Relaxed structures from a DFT study of one Y atom on free-standing graphene with a divacancy whose 4 rim atoms each carry one H

They can include metastable forms and reference structures, such as a clean host or a free molecule. Learned potentials proposed many of the starting structures, and made any amorphous part.

A slab (C70H4Y), relaxed in r2SCAN+rVV10:
75
Lattice="14.7285 0 0 -7.3642 12.7552 0 0 0 14" pbc="T T F"
H 6.066 12.744 5.285
H -6.678 11.835 5.73
C 5.423 12.328 6.053
H -0.325 1.073 6.224
C 7.971 10.873 6.23
C 6.714 10.205 6.324
C 5.464 10.912 6.27
C 11.63 0.342 6.434
C 11.67 1.763 6.63
C 4.261 10.237 6.595
C 3.049 12.397 6.636
C 6.722 8.82 6.658
C -5.547 10.266 6.659
C 3.04 10.968 6.667
C 9.191 0.353 6.782
C 9.201 1.77 6.805
C 10.437 2.471 6.771
C 12.904 2.475 6.839
C 5.503 8.131 6.81
C 7.961 8.131 6.771
C 4.272 8.84 6.793
C 9.191 8.851 6.794
C 1.823 10.273 6.83
C 6.733 0.355 6.94
C 7.971 2.476 6.919
C 10.431 3.887 6.895
C 9.199 4.597 6.935
C 9.198 6.016 6.939
C 7.966 6.723 6.897
C -4.312 8.149 6.915
C -3.088 8.864 6.921
C 1.823 8.858 6.937
C -3.095 10.283 6.91
C -0.633 10.278 6.935
C -4.329 11.006 6.892
C -1.866 10.989 6.941
C 0.593 10.985 6.877
C 0.598 12.401 6.863
C -0.557 1.817 6.977
C 6.743 1.77 6.989
C -1.847 3.885 7.014
C 7.972 3.893 6.955
C 6.742 4.601 7.015
C 11.653 4.599 6.968
C -3.079 6.019 6.997
C 6.739 6.017 6.96
C -1.857 6.735 7.03
C 5.512 6.724 6.965
C 10.42 6.729 6.953
C 3.05 8.149 6.951
C -1.86 8.154 6.982
C 0.598 8.155 7.02
C -0.632 8.863 6.978
C -1.863 12.404 6.966
C 4.269 0.352 7.1
C 5.514 2.478 7.114
C 5.519 3.901 7.105
C -0.62 4.614 7.141
C -0.627 6.029 7.109
C 4.289 6.029 7.079
C 0.602 6.742 7.115
C 3.059 6.742 7.083
C -4.319 12.4 7.147
C 4.295 1.778 7.213
C 3.071 3.921 7.246
C 4.296 4.617 7.154
C 1.835 6.047 7.17
C 0.648 2.529 7.274
C 3.071 2.506 7.306
C 0.623 3.938 7.262
C 1.846 4.637 7.26
C 1.854 1.82 7.411
C 1.825 0.357 7.6
Y 6.997 12.299 7.902
H 1.743 0.128 8.715

A slab (C70H4Y, net moment 1 μB), relaxed in r2SCAN+rVV10:
75
Lattice="14.7285 0 0 -7.3642 12.7552 0 0 0 14" pbc="T T F"
H 13.684 0.14 5.242
H -6.717 11.92 5.255
C 5.435 12.356 5.534
C 6.751 10.236 5.584
C 7.984 10.885 5.552
C 5.489 10.964 5.576
C 6.741 8.836 5.805
C 4.28 10.256 5.793
C 11.665 0.335 5.893
C 5.512 8.131 5.882
C 7.971 8.14 5.931
C 4.284 8.84 5.877
C -5.543 10.27 5.919
C 3.062 10.974 5.91
C 6.749 6.014 6.032
C 5.518 6.723 5.991
C 7.975 6.72 6.023
C 3.062 8.141 5.987
C 1.831 8.853 6.027
C 9.194 8.852 6.005
C 1.831 10.267 6.008
C 3.067 12.389 5.976
C 9.206 0.347 6.083
C 9.214 1.765 6.102
C 11.686 1.766 6.15
C 7.987 2.472 6.139
C 10.451 2.473 6.135
C 7.98 3.894 6.13
C 6.753 4.6 6.108
C 9.204 4.6 6.144
C 4.293 6.02 6.067
C 9.2 6.017 6.109
C 3.066 6.729 6.068
C 10.427 6.733 6.141
C -4.304 8.147 6.113
C 0.606 8.15 6.113
C -3.08 8.862 6.129
C -0.619 8.859 6.141
C -0.619 10.272 6.145
C 0.61 10.977 6.096
C 0.616 12.398 6.118
C 6.755 0.352 6.181
C 6.759 1.766 6.191
C 5.528 2.478 6.248
C 5.525 3.894 6.17
C 10.434 3.891 6.186
C 4.301 4.606 6.163
C 11.654 4.606 6.232
C -3.075 6.027 6.197
C 1.837 6.028 6.166
C -1.851 6.737 6.21
C 0.609 6.733 6.178
C -1.854 8.154 6.161
C -3.085 10.288 6.157
C -4.314 11.004 6.173
C -1.849 10.982 6.194
C -1.84 12.397 6.23
C 3.077 3.905 6.264
C 1.842 4.618 6.266
C -0.619 6.027 6.259
C 4.306 0.344 6.365
C 4.306 1.776 6.369
C 3.088 2.501 6.392
C -1.857 3.901 6.362
C 0.621 3.925 6.392
C -0.617 4.617 6.372
C 1.854 1.8 6.538
C 0.63 2.505 6.534
C 12.871 2.488 6.453
C -4.281 12.392 6.467
H 14.094 0.785 6.843
C 1.931 0.398 6.869
C -0.623 1.87 6.857
H -6.367 12.6 6.855
Y 0.797 1.398 8.758

A slab (C70H4Y), relaxed in r2SCAN+rVV10:
75
Lattice="14.7285 0 0 -7.3642 12.7552 0 0 0 14" pbc="T T F"
H 13.612 0.186 5.476
H -6.646 11.882 5.475
C 7.991 10.891 5.915
C 5.435 12.367 5.915
C 6.733 10.221 5.956
C 5.484 10.942 5.955
C 6.729 8.82 6.223
C 4.272 10.238 6.222
C 11.658 0.338 6.348
C 5.508 8.121 6.334
C 4.277 8.831 6.333
C -5.538 10.266 6.349
C 3.053 10.963 6.35
C 7.966 8.126 6.352
C 9.195 8.845 6.429
C 3.06 12.387 6.427
C 9.2 0.339 6.545
C 6.74 6.004 6.5
C 9.198 6.008 6.545
C 5.513 6.71 6.471
C 7.968 6.715 6.463
C -4.308 8.138 6.546
C 3.053 8.13 6.47
C 1.828 8.84 6.498
C 1.83 10.259 6.461
C 0.602 10.971 6.543
C 6.739 0.342 6.627
C 9.206 1.758 6.567
C 11.683 1.756 6.622
C 7.974 2.464 6.602
C 10.438 2.463 6.596
C 7.973 3.882 6.592
C 10.431 3.879 6.626
C 6.742 4.591 6.587
C 9.199 4.59 6.587
C -3.075 6.008 6.629
C 4.288 6.009 6.575
C 3.058 6.719 6.575
C 10.423 6.719 6.571
C -1.855 8.139 6.602
C 0.603 8.135 6.586
C -0.626 8.847 6.591
C -3.082 8.852 6.567
C -3.088 10.272 6.596
C -0.626 10.263 6.586
C -4.322 10.997 6.622
C -1.858 10.974 6.624
C 0.606 12.387 6.568
C 6.745 1.757 6.652
C 5.512 2.466 6.734
C 5.516 3.887 6.673
C 4.293 4.598 6.687
C 11.656 4.588 6.66
C -0.622 6.008 6.734
C 1.834 6.018 6.687
C -1.852 6.721 6.653
C 0.607 6.722 6.673
C -1.856 12.39 6.658
C 4.279 0.338 6.809
C -1.849 3.876 6.811
C 3.067 3.898 6.826
C 1.841 4.606 6.826
C 4.293 1.767 6.867
C 12.879 2.465 6.914
C -0.617 4.602 6.868
C -4.306 12.387 6.914
C 3.067 2.491 6.967
C 0.622 3.903 6.968
C 1.852 1.808 7.214
C 0.639 2.509 7.215
C 1.86 0.346 7.418
C -0.632 1.785 7.418
Y 7.045 12.204 7.686
H 1.791 0.118 8.525
H -0.794 1.61 8.525

A slab (C70H4Y), relaxed in r2SCAN+rVV10:
75
Lattice="14.7285 0 0 -7.3642 12.7552 0 0 0 14" pbc="T T F"
H 1.352 0.214 5.876
H -0.492 1.277 5.879
H 7.853 11.457 5.858
H 5.993 12.529 5.856
C 1.927 0.461 6.76
C -0.566 1.901 6.761
C 7.928 10.855 6.756
C 5.436 12.294 6.756
C 11.629 0.337 7.026
C 12.888 2.515 7.025
C -5.524 10.24 7.026
C -4.267 12.419 7.024
C 11.657 1.773 7.057
C 1.889 1.854 7.123
C 0.659 2.564 7.124
C 6.704 10.194 7.134
C 5.475 10.903 7.133
C -4.295 10.982 7.056
C 4.298 0.355 7.33
C 10.437 2.478 7.298
C -1.843 3.9 7.332
C 9.206 8.856 7.336
C -3.074 10.278 7.297
C 3.065 12.402 7.335
C 9.205 0.357 7.44
C 9.21 1.773 7.418
C 10.434 3.893 7.418
C 11.658 4.605 7.438
C -4.294 8.151 7.441
C -3.071 8.864 7.418
C -1.847 10.983 7.416
C -1.842 12.399 7.437
C 6.749 0.355 7.519
C 4.306 1.781 7.471
C 3.087 2.513 7.471
C 7.983 2.48 7.539
C 0.631 3.931 7.472
C -0.612 4.62 7.472
C 9.208 4.602 7.541
C -3.068 6.023 7.52
C 10.432 6.734 7.522
C 7.975 8.136 7.479
C -1.845 8.154 7.54
C 6.733 8.826 7.483
C 4.276 10.244 7.483
C -0.62 10.276 7.54
C 3.058 10.975 7.478
C 0.614 12.402 7.521
C 6.756 1.771 7.561
C 5.525 2.479 7.604
C 7.982 3.896 7.593
C -0.617 6.025 7.605
C 9.209 6.019 7.565
C -1.846 6.737 7.562
C 7.98 6.731 7.61
C -0.618 8.861 7.593
C 1.838 10.277 7.609
C 0.607 10.986 7.564
C 3.077 3.912 7.678
C 5.528 3.898 7.713
C 1.848 4.621 7.678
C 6.755 4.604 7.699
C 6.753 6.02 7.717
C 0.61 6.737 7.713
C 5.516 8.136 7.688
C 0.608 8.153 7.699
C 4.287 8.846 7.688
C 1.836 8.859 7.716
C 4.304 4.609 7.776
C 1.838 6.032 7.777
C 4.297 6.023 7.832
C 3.066 6.734 7.832
C 5.525 6.724 7.782
C 3.06 8.148 7.781
Y 7.357 12.743 8.144
